Relaxed crystal structures

Pm2BiI2 (R-3m), relaxed in rev-vdW-DF2:
{"group": "R-3m", "cell": {"a": 4.441, "c": 32.328}, "sites": [["Pm", "6c", 0, 0, 0.3888], ["Bi", "3a", 0, 0, 0], ["I", "6c", 0, 0, 0.2174]]}

Zr2B2Bi (R-3m), relaxed in rev-vdW-DF2:
{"group": "R-3m", "cell": {"a": 3.297, "c": 25.14}, "sites": [["Zr", "6c", 0, 0, 0.4347], ["Bi", "3a", 0, 0, 0], ["B", "6c", 0, 0, 0.1665]]}

Hf2SnB2 (R-3m), relaxed in rev-vdW-DF2:
{"group": "R-3m", "cell": {"a": 3.209, "c": 24.633}, "sites": [["Hf", "6c", 0, 0, 0.433], ["Sn", "3a", 0, 0, 0], ["B", "6c", 0, 0, 0.1669]]}

Li3Pd2 (R-3m), relaxed in rev-vdW-DF2:
{"group": "R-3m", "cell": {"a": 4.223, "c": 13.261}, "sites": [["Pd", "6c", 0, 0, 0.397], ["Li", "3a", 0, 0, 0], ["Li", "6c", 0, 0, 0.1998]]}

Li2MgPd2 (R-3m), relaxed in rev-vdW-DF2:
{"group": "R-3m", "cell": {"a": 4.321, "c": 13.907}, "sites": [["Pd", "6c", 0, 0, 0.4009], ["Mg", "3a", 0, 0, 0], ["Li", "6c", 0, 0, 0.2055]]}

Li3Pt2 (R-3m), relaxed in rev-vdW-DF2:
{"group": "R-3m", "cell": {"a": 4.193, "c": 13.021}, "sites": [["Pt", "6c", 0, 0, 0.3977], ["Li", "3a", 0, 0, 0], ["Li", "6c", 0, 0, 0.1945]]}

LiPt2Cu2 (R-3m), relaxed in r2SCAN:
{"group": "R-3m", "cell": {"a": 2.691, "c": 31.756}, "sites": [["Pt", "6c", 0, 0, 0.4008], ["Li", "3a", 0, 0, 0], ["Cu", "6c", 0, 0, 0.1971]]}

LiPt2Ag2 (R-3m), relaxed in rev-vdW-DF2:
{"group": "R-3m", "cell": {"a": 2.781, "c": 34.401}, "sites": [["Pt", "6c", 0, 0, 0.3946], ["Li", "3a", 0, 0, 0], ["Ag", "6c", 0, 0, 0.2016]]}

Li2Pt3 (R-3m), relaxed in r2SCAN:
{"group": "R-3m", "cell": {"a": 2.699, "c": 33.365}, "sites": [["Pt", "3a", 0, 0, 0], ["Li", "6c", 0, 0, 0.3985], ["Pt", "6c", 0, 0, 0.1269]]}

Li2Pd3 (R-3m), relaxed in r2SCAN:
{"group": "R-3m", "cell": {"a": 2.744, "c": 32.137}, "sites": [["Pd", "3a", 0, 0, 0], ["Li", "6c", 0, 0, 0.3991], ["Pd", "6c", 0, 0, 0.1297]]}

Li2PtAg2 (R-3m), relaxed in rev-vdW-DF2:
{"group": "R-3m", "cell": {"a": 2.825, "c": 33.118}, "sites": [["Pt", "3a", 0, 0, 0], ["Li", "6c", 0, 0, 0.3947], ["Ag", "6c", 0, 0, 0.2043]]}

Li2PdAg2 (R-3m), relaxed in rev-vdW-DF2:
{"group": "R-3m", "cell": {"a": 2.852, "c": 32.736}, "sites": [["Pd", "3a", 0, 0, 0], ["Li", "6c", 0, 0, 0.3945], ["Ag", "6c", 0, 0, 0.129]]}

Li2PdAg2 (R-3m), relaxed in r2SCAN:
{"group": "R-3m", "cell": {"a": 2.847, "c": 32.892}, "sites": [["Pd", "3a", 0, 0, 0], ["Li", "6c", 0, 0, 0.3942], ["Ag", "6c", 0, 0, 0.1292]]}

Li2PdAg2 (I4/mmm), relaxed in rev-vdW-DF2:
{"group": "I4/mmm", "cell": {"a": 3.048, "c": 15.862}, "sites": [["Pd", "2a", 0, 0, 0], ["Li", "4e", 0, 0, 0.411], ["Ag", "4e", 0, 0, 0.1898]]}

Li2PdAg2 (P4/mmm), relaxed in rev-vdW-DF2:
{"group": "P4/mmm", "cell": {"a": 3.02, "c": 16.163}, "sites": [["Ag", "1a", 0, 0, 0], ["Li", "2h", 0.5, 0.5, 0.1016], ["Pd", "2g", 0, 0, 0.1904], ["Li", "2h", 0.5, 0.5, 0.279], ["Ag", "2g", 0, 0, 0.3801], ["Ag", "1d", 0.5, 0.5, 0.5]]}
